Relaxed structures from a DFT study of an O vacancy holding one H in amorphous Ga2O3

They can include metastable forms and reference structures, such as a clean host or a free molecule. Learned potentials proposed many of the starting structures, and made any amorphous part.

A periodic cell (Ga72HO107, charge -1), relaxed in HSE06:
180
Lattice="12.8758 0 0 0 12.8758 0 0 0 12.8758" pbc="T T T"
O 0.075 3.106 0.062
Ga 1.102 7.61 0.09
Ga 11.192 9.44 0.144
O 1.763 0.798 0.201
O 2.988 3.503 0.169
O 2.586 8.818 0.168
O 7.901 6.282 0.363
Ga 3.911 7.646 0.454
O 1.294 11.082 0.497
Ga 11.381 2.2 0.721
O 2.581 6.406 0.795
Ga 1.57 2.475 0.887
Ga 4.744 3.198 0.935
O 12.71 8.69 0.933
O 12.058 0.456 1.039
O 8.298 12.096 1.047
O 4.661 1.311 1.146
O 10.779 4.375 1.233
Ga 6.686 7.459 1.166
O 6.279 4.275 1.319
Ga 6.912 10.837 1.299
O 7.606 9.093 1.382
O 9.584 2.074 1.48
Ga 12.223 5.474 1.541
O 5.042 8.187 1.799
O 10.485 9.466 1.856
Ga 8.875 0.53 2.19
Ga 2.651 5.271 2.234
O 5.437 11.534 2.212
Ga 1.538 10.73 2.301
O 3.854 3.858 2.537
O 0.826 4.899 2.529
Ga 5.51 0.493 2.594
O 11.469 6.78 2.617
O 11.788 2.375 2.652
Ga 12.005 8.555 2.674
O 7.201 1.206 2.802
O 1.597 2.394 2.757
Ga 8.928 9.291 2.762
Ga 12.017 0.324 2.913
Ga 7.03 4.75 2.909
Ga 10.036 3.238 3.013
O 8.852 4.745 3.082
O 6.543 6.534 3.074
Ga 3.886 10.768 3.119
O 1.012 9.016 3.158
O 0.071 11.543 3.258
O 10.217 12.806 3.335
O 3.415 6.425 3.535
Ga 4.9 7.521 3.515
H 3.84 9.143 3.532
O 8.005 10.679 3.513
Ga 0.141 3.419 3.57
O 8.942 7.608 3.589
Ga 10.12 6.042 3.681
Ga 3.2 2.579 3.807
O 4.403 1.104 3.935
O 11.21 4.423 4.071
O 6.415 3.655 4.278
O 11.216 9.236 4.321
O 9.243 2.173 4.432
Ga 7.393 2.033 4.559
O 12.246 0.959 4.705
O 5.94 8.47 4.703
Ga 7.49 7.342 4.782
Ga 1.859 8.634 4.754
Ga 12.398 10.585 4.803
O 4.519 11.368 4.803
Ga 10.365 0.72 5.122
Ga 7.764 11.458 5.133
O 6.877 0.29 5.202
O 2.322 1.502 5.183
O 3.079 3.943 5.228
Ga 3.21 5.773 5.333
Ga 3.556 0.043 5.415
O 0.386 3.839 5.356
O 10.728 6.502 5.414
O 1.714 6.93 5.451
O 5.023 6.107 5.722
Ga 10.365 8.288 5.704
O 7.69 5.694 5.787
O 0.676 9.59 5.817
Ga 5.022 9.8 5.786
Ga 11.817 4.958 5.899
O 3.18 9.287 5.881
O 9.289 12.146 5.923
Ga 0.496 0.202 6.036
Ga 6.2 4.506 5.996
O 8.515 8.396 5.997
O 2.025 11.992 6.011
O 11.925 11.774 6.13
Ga 1.712 2.897 6.233
O 6.775 10.538 6.406
O 6.832 2.623 6.534
Ga 6.279 0.776 6.859
O 10.339 1.39 6.935
O 4.513 0.413 7.082
O 11.04 9.19 7.147
Ga 1.977 10.32 7.087
O 0.571 1.61 7.203
O 12.808 5.945 7.283
Ga 1.354 7.08 7.296
O 5.246 8.791 7.379
Ga 7.378 8.992 7.4
O 10.993 4.195 7.457
O 3.014 6.169 7.523
Ga 8.33 5.953 7.574
Ga 5.143 6.872 7.569
Ga 9.342 12.851 7.643
O 5.255 4.806 7.783
Ga 11.685 10.852 7.809
O 2.377 3.229 7.923
O 7.002 7.17 7.964
O 7.666 0.608 8.052
O 0.603 11.253 8.129
Ga 10.999 2.514 8.225
O 9.883 6.63 8.179
Ga 7.827 2.555 8.315
O 1.432 8.616 8.269
O 3.505 10.755 8.277
O 7.772 4.415 8.391
Ga 3.419 4.612 8.378
Ga 11.516 5.672 8.623
Ga 10.421 8.451 8.748
O 8.739 9.294 8.678
O 10.512 12.028 8.745
Ga 3.887 12.53 8.7
Ga 1.273 2.014 8.944
Ga 4.559 9.336 9.111
O 2.249 0.385 9.243
O 9.404 2.311 9.296
O 12.33 2.301 9.441
O 6.254 2.533 9.384
Ga 6.049 4.356 9.443
O 4.767 7.412 9.442
O 11.781 7.409 9.471
O 11.615 9.934 9.588
O 6.246 10.131 9.629
Ga 1.017 11.967 9.749
Ga 0.392 8.967 9.813
O 4.087 4.404 10.047
O 5.23 12.638 9.952
O 12.234 5.002 10.249
Ga 7.899 9.721 10.261
O 1.58 3.009 10.539
O 1.422 10.41 10.616
Ga 6.016 7.155 10.748
Ga 10.802 11.701 10.673
O 6.669 5.431 10.777
Ga 5.781 1.516 10.861
O 4.083 9.697 10.892
O 12.641 12.688 10.852
Ga 12.631 3.337 11.018
O 7.649 8.05 11.031
O 9.036 10.862 11.039
Ga 9.148 1.939 11.134
Ga 5.275 11.133 11.102
O 3.942 1.518 11.236
Ga 3.273 3.253 11.228
Ga 11.879 6.658 11.249
O 0.619 7.791 11.197
O 7.437 0.962 11.433
O 10.071 5.809 11.431
O 9.876 0.292 11.556
O 10.827 2.81 11.798
O 10.489 8.173 11.944
O 8.406 3.514 12.037
Ga 8.962 7.163 11.99
Ga 2.603 10.338 12.026
Ga 8.257 12.252 12.034
O 5.547 3.227 12.056
O 11.491 11.04 12.321
O 6.659 11.09 12.309
Ga 6.903 4.492 12.418
O 3.875 11.681 12.365
Ga 9.959 4.346 12.469
O 5.427 7.148 12.484
Ga 3.503 0.515 12.733
Ga 0.058 12.271 12.68
O 12.767 6.123 12.85

A periodic cell (Ga72HO107, charge +1), relaxed in r2SCAN:
180
Lattice="12.8758 0 0 0 12.8758 0 0 0 12.8758" pbc="T T T"
O 12.718 6.215 0.031
O 1.691 0.83 0.107
O 0.037 3.164 0.069
Ga 1.106 7.619 0.123
O 2.969 3.52 0.186
Ga 11.096 9.498 0.188
O 7.945 6.208 0.325
O 2.533 8.958 0.335
O 1.233 11.127 0.262
Ga 11.32 2.244 0.724
O 2.575 6.484 0.816
Ga 3.854 7.827 0.847
Ga 1.514 2.476 0.872
Ga 4.754 3.11 0.941
O 12.018 0.492 1.022
O 12.731 8.858 0.983
O 8.262 12.065 0.974
O 4.644 1.222 1.125
Ga 6.922 10.77 1.145
O 10.714 4.341 1.182
Ga 6.791 7.369 1.202
O 6.33 4.114 1.302
O 9.507 2.062 1.448
O 7.569 9.044 1.413
Ga 12.181 5.393 1.529
O 10.422 9.373 1.921
Ga 1.07 10.28 1.876
Ga 2.641 5.13 2.098
Ga 8.839 0.497 2.154
O 5.518 11.405 2.174
O 4.722 8.617 2.291
O 3.863 3.725 2.53
O 0.808 4.817 2.468
Ga 5.491 0.363 2.554
O 11.373 6.705 2.576
O 2.72 11.109 2.555
O 1.556 2.308 2.736
O 11.716 2.37 2.65
Ga 11.925 8.436 2.737
O 7.157 1.13 2.792
O 6.325 6.477 2.79
Ga 8.856 9.252 2.843
Ga 11.988 0.206 2.873
Ga 6.984 4.727 2.881
Ga 9.985 3.219 3.007
O 8.8 4.732 3.087
Ga 4.284 10.267 3.149
O 0.039 11.4 3.112
O 0.917 8.889 3.192
H 2.357 11.706 3.224
O 10.173 12.764 3.301
O 3.392 6.254 3.402
Ga 0.11 3.358 3.558
O 8.821 7.551 3.644
O 7.995 10.656 3.589
Ga 10.054 6.009 3.718
Ga 3.169 2.459 3.776
Ga 4.916 7.299 3.773
O 4.37 0.929 3.91
O 11.173 4.409 4.076
O 6.396 3.64 4.277
O 9.215 2.145 4.418
O 11.359 9.142 4.413
Ga 7.37 2.003 4.515
Ga 2.324 8.567 4.488
O 12.253 0.879 4.646
O 6.085 8.418 4.746
Ga 12.714 10.388 4.74
O 4.534 11.09 4.845
Ga 10.365 0.705 5.077
Ga 7.643 7.448 5.103
O 6.884 0.284 5.249
O 2.292 1.412 5.155
O 3.105 3.819 5.221
Ga 3.134 5.638 5.191
Ga 7.826 11.47 5.183
O 0.402 3.832 5.327
O 10.698 6.483 5.434
O 1.835 6.952 5.405
Ga 3.608 12.849 5.415
O 4.964 6.087 5.538
O 1.215 9.543 5.717
O 7.717 5.698 5.847
Ga 10.516 8.271 5.82
Ga 11.829 4.961 5.874
Ga 5.274 9.73 5.856
Ga 0.525 0.16 5.99
Ga 6.194 4.518 5.982
O 12.094 11.591 6.017
O 2.099 11.963 6.038
O 9.346 12.14 5.96
O 8.701 8.554 6.149
Ga 1.7 2.836 6.207
O 6.846 10.519 6.503
O 6.849 2.691 6.581
Ga 6.306 0.839 6.901
O 10.405 1.39 6.886
O 4.541 0.415 7.057
O 0.555 1.568 7.175
O 12.812 6.019 7.229
Ga 1.378 7.149 7.207
O 4.504 8.69 7.166
O 11.25 9.134 7.243
Ga 1.909 10.396 7.241
O 11.023 4.225 7.445
Ga 4.978 6.885 7.533
O 3.007 6.203 7.572
Ga 7.546 9.151 7.645
Ga 9.349 0.058 7.657
O 5.229 4.891 7.741
Ga 8.273 6.06 7.672
O 6.879 7.361 7.691
Ga 11.679 10.888 7.762
O 2.353 3.211 7.898
O 7.677 0.669 8.098
O 0.567 11.362 8.132
Ga 11.031 2.533 8.171
O 1.449 8.675 8.245
O 3.494 10.795 8.246
Ga 7.802 2.672 8.343
O 9.881 6.67 8.251
Ga 3.364 4.612 8.361
O 7.714 4.554 8.541
Ga 11.549 5.689 8.605
O 10.507 12.018 8.703
Ga 3.887 12.567 8.673
Ga 1.257 2.016 8.927
Ga 10.525 8.48 8.857
O 8.889 9.273 8.894
Ga 4.538 9.324 9.033
O 2.264 0.409 9.244
O 9.416 2.368 9.229
O 6.39 9.877 9.158
O 12.325 2.307 9.422
O 6.218 2.605 9.39
Ga 5.969 4.447 9.483
O 4.793 7.448 9.472
O 11.889 7.418 9.488
O 11.672 9.983 9.652
Ga 0.429 8.969 9.823
Ga 1.026 12.007 9.767
O 5.271 12.599 9.9
O 4.043 4.401 10.028
O 12.276 5.018 10.245
Ga 7.817 9.742 10.372
O 1.569 2.988 10.545
O 1.546 10.406 10.489
Ga 10.817 11.652 10.63
O 12.597 12.697 10.803
Ga 5.784 1.57 10.873
O 6.46 5.514 10.909
O 4.202 9.713 10.853
Ga 12.62 3.337 11.007
Ga 5.847 7.252 10.956
O 9.046 10.869 11.04
Ga 9.172 1.962 11.062
O 3.929 1.479 11.214
Ga 3.261 3.236 11.228
Ga 11.913 6.658 11.25
O 0.682 7.833 11.24
O 7.538 8.086 11.154
Ga 5.185 11.246 11.151
O 7.435 0.968 11.406
O 10.085 5.846 11.361
O 9.906 0.32 11.471
O 10.815 2.829 11.761
O 8.385 3.543 11.895
O 5.508 3.193 12.038
Ga 8.957 7.174 11.956
O 10.478 8.208 11.958
Ga 2.596 10.34 11.982
Ga 8.318 12.297 11.975
O 6.699 10.945 12.123
Ga 9.924 4.377 12.395
Ga 6.89 4.451 12.416
O 11.41 11.098 12.372
O 3.862 11.672 12.407
Ga 12.872 12.367 12.622
Ga 3.436 0.512 12.727
O 5.375 7.393 12.798

A periodic cell (Ga72HO107, charge +1), relaxed in HSE06:
180
Lattice="12.8758 0 0 0 12.8758 0 0 0 12.8758" pbc="T T T"
O 12.72 6.221 0.031
O 1.7 0.826 0.123
O 0.041 3.149 0.059
Ga 1.107 7.622 0.113
O 2.971 3.509 0.174
Ga 11.099 9.489 0.198
O 7.941 6.221 0.324
O 2.534 8.947 0.304
O 1.221 11.121 0.271
Ga 11.329 2.247 0.735
O 2.577 6.488 0.82
Ga 3.852 7.83 0.838
Ga 1.518 2.473 0.869
Ga 4.752 3.113 0.934
O 12.021 0.491 1.031
O 12.734 8.855 0.99
O 8.255 12.079 0.97
O 4.645 1.227 1.129
Ga 6.922 10.78 1.146
O 10.729 4.34 1.175
Ga 6.788 7.377 1.198
O 6.323 4.125 1.3
O 7.559 9.053 1.423
O 9.518 2.069 1.459
Ga 12.18 5.404 1.527
O 10.422 9.364 1.928
Ga 1.058 10.281 1.888
Ga 8.835 0.508 2.148
Ga 2.639 5.14 2.102
O 5.524 11.41 2.183
O 4.714 8.62 2.284
O 3.851 3.727 2.515
O 0.807 4.825 2.461
O 2.72 11.09 2.549
Ga 5.49 0.368 2.555
O 11.377 6.706 2.58
O 1.558 2.328 2.732
O 11.722 2.372 2.658
Ga 11.927 8.434 2.744
O 7.155 1.132 2.796
O 6.326 6.48 2.782
Ga 8.854 9.249 2.844
Ga 11.975 0.194 2.878
Ga 6.99 4.732 2.874
Ga 9.993 3.221 3.013
O 8.806 4.734 3.08
O 0.028 11.392 3.117
O 0.915 8.887 3.195
Ga 4.287 10.268 3.151
H 2.384 11.745 3.169
O 10.161 12.778 3.298
O 3.402 6.256 3.402
Ga 0.114 3.371 3.548
O 8.007 10.651 3.601
Ga 10.058 6.008 3.717
O 8.823 7.553 3.651
Ga 3.166 2.463 3.771
Ga 4.919 7.307 3.761
O 4.359 0.924 3.903
O 11.173 4.413 4.074
O 6.415 3.65 4.279
O 9.215 2.152 4.422
O 11.369 9.133 4.419
Ga 7.373 2.009 4.512
Ga 2.327 8.568 4.49
O 12.24 0.852 4.649
O 6.085 8.404 4.75
Ga 12.717 10.381 4.746
O 4.53 11.085 4.848
Ga 10.358 0.713 5.077
Ga 7.646 7.445 5.107
O 2.302 1.422 5.151
O 3.09 3.829 5.207
Ga 3.149 5.641 5.18
Ga 7.827 11.476 5.184
O 6.887 0.295 5.251
O 0.393 3.825 5.321
O 10.706 6.48 5.429
O 1.864 6.955 5.425
Ga 3.602 12.855 5.419
O 4.966 6.078 5.547
O 1.232 9.556 5.71
Ga 10.517 8.264 5.817
Ga 5.274 9.723 5.85
Ga 11.831 4.959 5.875
O 7.716 5.702 5.853
Ga 0.513 0.151 5.998
Ga 6.199 4.526 5.985
O 12.102 11.575 6.029
O 2.094 11.976 6.043
O 9.341 12.157 5.956
Ga 1.697 2.837 6.197
O 8.706 8.539 6.152
O 6.853 10.503 6.488
O 6.838 2.7 6.584
Ga 6.304 0.852 6.896
O 10.411 1.388 6.895
O 4.545 0.411 7.056
O 0.567 1.565 7.167
O 12.817 6.019 7.228
Ga 1.389 7.14 7.22
O 4.521 8.693 7.173
O 11.244 9.129 7.24
Ga 1.905 10.402 7.242
O 11.038 4.223 7.447
Ga 4.976 6.887 7.547
O 3.013 6.214 7.612
Ga 7.547 9.144 7.639
Ga 9.352 0.06 7.655
O 5.226 4.896 7.75
Ga 8.271 6.061 7.676
O 6.881 7.359 7.689
Ga 11.678 10.877 7.77
O 2.345 3.222 7.887
O 7.682 0.682 8.081
O 0.563 11.357 8.139
Ga 11.022 2.538 8.177
O 9.883 6.656 8.247
O 1.43 8.676 8.238
O 3.491 10.794 8.242
Ga 7.795 2.676 8.345
Ga 3.364 4.611 8.364
O 7.705 4.557 8.538
Ga 11.556 5.686 8.603
O 10.494 12 8.699
Ga 3.882 12.563 8.67
Ga 10.528 8.466 8.845
Ga 1.258 2.017 8.914
O 8.891 9.248 8.889
Ga 4.554 9.332 9.033
O 2.258 0.406 9.242
O 9.408 2.377 9.231
O 6.403 9.879 9.151
O 12.327 2.303 9.413
O 6.219 2.608 9.393
Ga 5.964 4.445 9.485
O 11.88 7.408 9.492
O 4.812 7.46 9.481
O 11.67 9.974 9.647
Ga 0.428 8.971 9.823
Ga 1.021 12.006 9.769
O 5.255 12.6 9.902
O 4.04 4.384 10.027
O 12.266 5.01 10.247
Ga 7.827 9.728 10.356
O 1.565 2.984 10.532
O 1.538 10.409 10.496
Ga 10.805 11.646 10.63
O 4.201 9.736 10.841
O 12.59 12.677 10.81
Ga 5.785 1.578 10.874
O 6.451 5.504 10.917
Ga 12.619 3.328 11
Ga 5.859 7.245 10.963
O 9.027 10.873 11.029
Ga 9.172 1.959 11.062
O 3.936 1.482 11.222
Ga 3.248 3.227 11.222
Ga 11.914 6.651 11.249
O 0.67 7.831 11.235
O 7.545 8.082 11.155
Ga 5.179 11.257 11.158
O 7.434 0.97 11.399
O 10.091 5.846 11.379
O 9.893 0.311 11.459
O 10.817 2.818 11.765
O 8.395 3.541 11.906
O 5.524 3.183 12.045
Ga 8.961 7.172 11.963
O 10.476 8.204 11.974
Ga 2.591 10.348 11.983
Ga 8.305 12.296 11.969
O 6.688 10.966 12.136
Ga 6.896 4.441 12.418
Ga 9.937 4.367 12.393
O 11.394 11.088 12.373
O 3.851 11.678 12.404
Ga 12.852 12.351 12.628
Ga 3.44 0.518 12.731
O 5.376 7.404 12.796

A periodic cell (Ga72HO107, charge +1), relaxed in r2SCAN:
180
Lattice="12.8758 0 0 0 12.8758 0 0 0 12.8758" pbc="T T T"
O 0.035 3.069 0.047
Ga 1.111 7.611 0.115
Ga 11.021 9.482 0.131
O 1.689 0.769 0.162
O 2.951 3.489 0.187
O 7.921 6.223 0.286
O 2.533 8.899 0.287
O 1.136 11.041 0.358
Ga 11.309 2.228 0.715
O 2.596 6.467 0.846
O 12.557 8.627 0.811
Ga 1.511 2.432 0.886
Ga 4.756 3.127 0.931
Ga 3.848 7.824 0.874
O 11.979 0.47 1.047
O 8.321 12.082 0.959
O 4.667 1.244 1.131
Ga 6.994 10.785 1.149
O 10.753 4.354 1.216
Ga 6.78 7.381 1.194
O 6.332 4.132 1.291
O 9.504 2.095 1.435
O 7.576 9.04 1.426
Ga 12.214 5.434 1.523
O 10.432 9.437 1.917
Ga 8.845 0.527 2.144
Ga 2.646 5.114 2.105
Ga 1.275 10.632 2.14
O 5.61 11.463 2.151
O 4.695 8.662 2.312
O 3.866 3.714 2.527
O 0.815 4.816 2.481
Ga 5.506 0.4 2.565
O 11.414 6.735 2.574
Ga 11.962 8.5 2.637
O 1.555 2.311 2.747
O 11.718 2.356 2.655
O 2.829 11.352 2.659
O 7.174 1.172 2.782
O 6.305 6.489 2.779
Ga 8.885 9.241 2.841
Ga 11.95 0.269 2.912
Ga 6.987 4.745 2.87
Ga 9.989 3.245 2.993
Ga 4.274 10.399 3.015
O 8.807 4.761 3.071
O 0.931 8.989 3.074
O 12.833 11.472 3.205
O 10.134 12.809 3.338
O 3.405 6.23 3.419
Ga 0.112 3.363 3.552
O 8.841 7.537 3.626
O 8.01 10.633 3.598
Ga 10.093 6.025 3.694
Ga 3.175 2.439 3.773
Ga 4.889 7.333 3.759
O 4.434 0.978 3.955
O 11.189 4.414 4.059
O 6.402 3.653 4.262
O 9.221 2.204 4.433
Ga 2.268 8.566 4.439
O 11.372 9.109 4.397
Ga 7.381 2.023 4.509
O 12.221 0.912 4.695
O 6.141 8.379 4.714
Ga 12.649 10.405 4.772
O 4.583 11.082 4.79
Ga 10.348 0.76 5.111
O 2.271 1.369 5.135
Ga 7.682 7.397 5.088
O 6.946 0.282 5.232
O 3.105 3.796 5.222
Ga 3.127 5.621 5.191
Ga 7.912 11.497 5.163
O 0.402 3.816 5.329
Ga 3.583 12.78 5.327
O 10.687 6.461 5.442
O 1.809 6.933 5.397
O 4.959 6.071 5.577
O 1.176 9.536 5.698
Ga 5.45 9.789 5.701
Ga 10.541 8.254 5.825
Ga 11.816 4.93 5.859
O 7.713 5.667 5.861
Ga 0.543 0.158 5.968
Ga 6.183 4.491 5.971
O 9.403 12.131 5.989
O 12.112 11.594 6.078
O 2.116 11.955 6.108
Ga 1.701 2.806 6.195
O 8.715 8.499 6.16
O 6.929 10.523 6.492
O 6.823 2.674 6.569
H 3.653 8.556 6.562
Ga 6.301 0.805 6.87
O 10.344 1.417 6.912
O 4.552 0.328 7.019
O 4.526 8.651 6.983
O 0.562 1.548 7.172
O 12.783 5.99 7.22
Ga 1.333 7.115 7.195
Ga 1.87 10.4 7.233
O 11.247 9.106 7.269
O 10.995 4.199 7.427
Ga 5.012 6.791 7.548
O 2.996 6.196 7.56
Ga 7.585 9.126 7.65
Ga 9.351 0.041 7.689
Ga 8.256 6.034 7.683
O 6.855 7.348 7.681
O 5.205 4.846 7.762
Ga 11.695 10.859 7.805
O 2.34 3.19 7.892
O 7.667 0.658 8.088
Ga 11.006 2.526 8.197
O 1.466 8.649 8.222
O 3.518 10.706 8.242
O 0.58 11.317 8.196
Ga 7.776 2.648 8.341
O 9.849 6.64 8.303
Ga 3.33 4.595 8.364
O 7.682 4.534 8.552
Ga 11.498 5.664 8.569
Ga 3.907 12.512 8.647
O 10.576 12.06 8.717
Ga 1.256 1.964 8.91
Ga 10.55 8.467 8.929
O 8.907 9.237 8.907
Ga 4.561 9.366 9.129
O 6.402 9.843 9.099
O 2.289 0.363 9.237
O 9.389 2.381 9.249
O 12.305 2.21 9.421
O 6.183 2.579 9.382
O 4.737 7.486 9.404
Ga 5.936 4.414 9.507
O 11.903 7.352 9.503
O 11.703 9.936 9.661
Ga 0.466 8.946 9.831
Ga 1.044 11.989 9.817
O 5.253 12.563 9.925
O 3.997 4.388 10.035
O 12.258 4.889 10.161
Ga 7.854 9.744 10.382
O 1.555 2.925 10.531
O 1.57 10.383 10.542
Ga 10.777 11.751 10.642
O 8.913 11.144 10.76
O 12.62 12.693 10.846
Ga 5.763 1.581 10.891
O 6.387 5.544 10.888
Ga 5.763 7.282 10.945
O 4.264 9.687 10.932
Ga 12.605 3.228 11.001
Ga 9.159 2.044 11.093
O 7.43 8.092 11.097
Ga 3.231 3.208 11.233
Ga 12.156 6.46 11.174
O 0.788 7.722 11.172
Ga 5.181 11.256 11.227
O 3.925 1.459 11.256
O 9.922 0.419 11.546
O 7.425 1.06 11.455
O 10.268 6.043 11.589
O 10.798 2.904 11.766
O 9.952 8.683 11.804
O 8.412 3.68 11.861
Ga 8.9 7.251 11.942
O 5.506 3.226 12.025
Ga 8.302 12.378 11.967
Ga 2.55 10.352 12.08
O 6.728 10.971 12.146
O 11.337 11.111 12.343
Ga 6.877 4.509 12.408
Ga 9.956 4.467 12.437
O 3.837 11.657 12.459
Ga 12.815 12.308 12.669
Ga 3.438 0.505 12.788
O 0.011 6.043 12.847
O 5.355 7.386 12.809

A periodic cell (Ga72HO107, charge +1), relaxed in HSE06:
180
Lattice="12.8758 0 0 0 12.8758 0 0 0 12.8758" pbc="T T T"
O 0.038 3.066 0.04
Ga 1.104 7.616 0.104
Ga 11.026 9.477 0.147
O 1.696 0.777 0.169
O 2.954 3.484 0.176
O 7.916 6.234 0.283
O 2.53 8.894 0.251
O 1.128 11.048 0.367
Ga 11.32 2.236 0.731
O 12.566 8.634 0.826
Ga 1.514 2.437 0.884
Ga 4.753 3.134 0.925
O 2.596 6.481 0.853
Ga 3.845 7.836 0.851
O 8.317 12.096 0.96
O 11.982 0.473 1.054
O 4.666 1.253 1.137
O 10.766 4.35 1.208
Ga 6.779 7.391 1.185
Ga 6.992 10.8 1.157
O 6.323 4.148 1.293
O 9.516 2.103 1.45
O 7.566 9.052 1.432
Ga 12.213 5.441 1.519
O 10.433 9.427 1.927
Ga 8.843 0.538 2.14
Ga 2.645 5.13 2.111
Ga 1.266 10.633 2.147
O 5.615 11.477 2.165
O 4.686 8.681 2.287
O 3.853 3.722 2.513
O 0.815 4.827 2.474
Ga 5.506 0.413 2.567
O 11.416 6.735 2.574
Ga 11.966 8.496 2.645
O 1.558 2.333 2.742
O 11.725 2.357 2.666
O 2.824 11.338 2.651
O 7.174 1.176 2.786
O 6.302 6.502 2.768
Ga 8.88 9.239 2.839
Ga 11.941 0.258 2.916
Ga 6.989 4.757 2.866
Ga 9.995 3.247 3.002
Ga 4.277 10.413 3.015
O 8.81 4.764 3.065
O 0.932 8.991 3.084
O 12.827 11.465 3.211
O 10.126 12.823 3.336
O 3.422 6.235 3.421
Ga 0.118 3.376 3.544
O 8.841 7.539 3.63
O 8.02 10.63 3.605
Ga 10.095 6.025 3.689
Ga 4.881 7.369 3.729
Ga 3.173 2.448 3.77
O 4.428 0.982 3.951
O 11.188 4.418 4.054
O 6.42 3.665 4.265
O 9.222 2.209 4.44
Ga 2.28 8.565 4.442
O 11.388 9.099 4.404
Ga 7.384 2.03 4.505
O 12.21 0.886 4.699
O 6.134 8.366 4.717
Ga 12.659 10.396 4.777
O 4.575 11.081 4.793
Ga 10.342 0.764 5.112
O 2.282 1.382 5.131
Ga 7.679 7.394 5.086
O 6.946 0.294 5.234
O 3.09 3.808 5.208
Ga 3.153 5.626 5.185
Ga 7.904 11.502 5.162
O 0.392 3.807 5.322
Ga 3.579 12.793 5.333
O 10.694 6.457 5.433
O 1.847 6.937 5.422
O 4.966 6.052 5.605
O 1.203 9.549 5.691
Ga 5.437 9.778 5.694
Ga 10.541 8.246 5.818
Ga 11.817 4.928 5.856
O 7.713 5.671 5.865
Ga 0.53 0.15 5.979
Ga 6.189 4.497 5.976
O 9.391 12.146 5.983
O 12.119 11.575 6.088
O 2.111 11.969 6.112
Ga 1.699 2.809 6.186
O 8.717 8.487 6.154
O 6.926 10.503 6.472
O 6.814 2.684 6.574
H 3.655 8.541 6.58
Ga 6.299 0.821 6.866
O 10.358 1.407 6.922
O 4.556 0.329 7.021
O 4.528 8.646 6.986
O 0.574 1.547 7.164
O 12.788 5.988 7.215
Ga 1.348 7.102 7.211
Ga 1.87 10.408 7.233
O 11.242 9.099 7.259
O 11.009 4.195 7.426
O 3.002 6.204 7.608
Ga 5.013 6.786 7.561
Ga 7.589 9.117 7.634
Ga 9.353 0.04 7.685
Ga 8.255 6.033 7.684
O 6.857 7.345 7.678
O 5.203 4.848 7.783
Ga 11.693 10.845 7.812
O 2.333 3.2 7.884
O 7.672 0.671 8.071
Ga 10.999 2.529 8.201
O 1.452 8.649 8.216
O 3.519 10.703 8.237
O 0.577 11.312 8.2
Ga 7.771 2.653 8.344
O 9.852 6.627 8.29
Ga 3.333 4.591 8.373
O 7.676 4.536 8.55
Ga 11.505 5.659 8.563
Ga 3.902 12.509 8.644
O 10.55 12.028 8.717
Ga 1.257 1.966 8.897
Ga 10.557 8.45 8.909
O 8.913 9.217 8.891
Ga 4.576 9.374 9.131
O 6.416 9.841 9.085
O 2.282 0.36 9.234
O 9.383 2.389 9.25
O 12.308 2.209 9.411
O 6.187 2.582 9.389
O 4.761 7.498 9.412
Ga 5.933 4.41 9.514
O 11.895 7.335 9.499
O 11.705 9.917 9.648
Ga 0.47 8.948 9.827
Ga 1.036 11.989 9.816
O 5.238 12.563 9.925
O 3.995 4.369 10.041
O 12.251 4.881 10.162
Ga 7.862 9.724 10.352
O 1.549 2.918 10.52
O 1.563 10.389 10.545
Ga 10.761 11.741 10.646
O 8.906 11.108 10.789
O 12.61 12.675 10.85
Ga 5.766 1.592 10.897
O 6.383 5.533 10.898
Ga 5.781 7.274 10.947
O 4.267 9.71 10.921
Ga 12.603 3.219 10.995
Ga 9.157 2.033 11.091
O 7.445 8.087 11.095
Ga 3.217 3.196 11.229
Ga 12.146 6.454 11.169
O 0.766 7.724 11.167
Ga 5.172 11.271 11.235
O 3.934 1.463 11.266
O 7.425 1.054 11.445
O 9.901 0.399 11.524
O 10.263 6.022 11.585
O 10.801 2.881 11.771
O 9.984 8.649 11.828
O 8.42 3.668 11.876
Ga 8.91 7.24 11.944
O 5.525 3.217 12.035
Ga 8.282 12.367 11.963
Ga 2.537 10.368 12.083
O 6.707 11.01 12.168
O 11.33 11.102 12.344
Ga 9.969 4.448 12.431
Ga 6.887 4.5 12.414
O 3.822 11.667 12.455
Ga 12.795 12.3 12.672
Ga 3.44 0.513 12.796
O 0 6.058 12.846
O 5.357 7.401 12.801
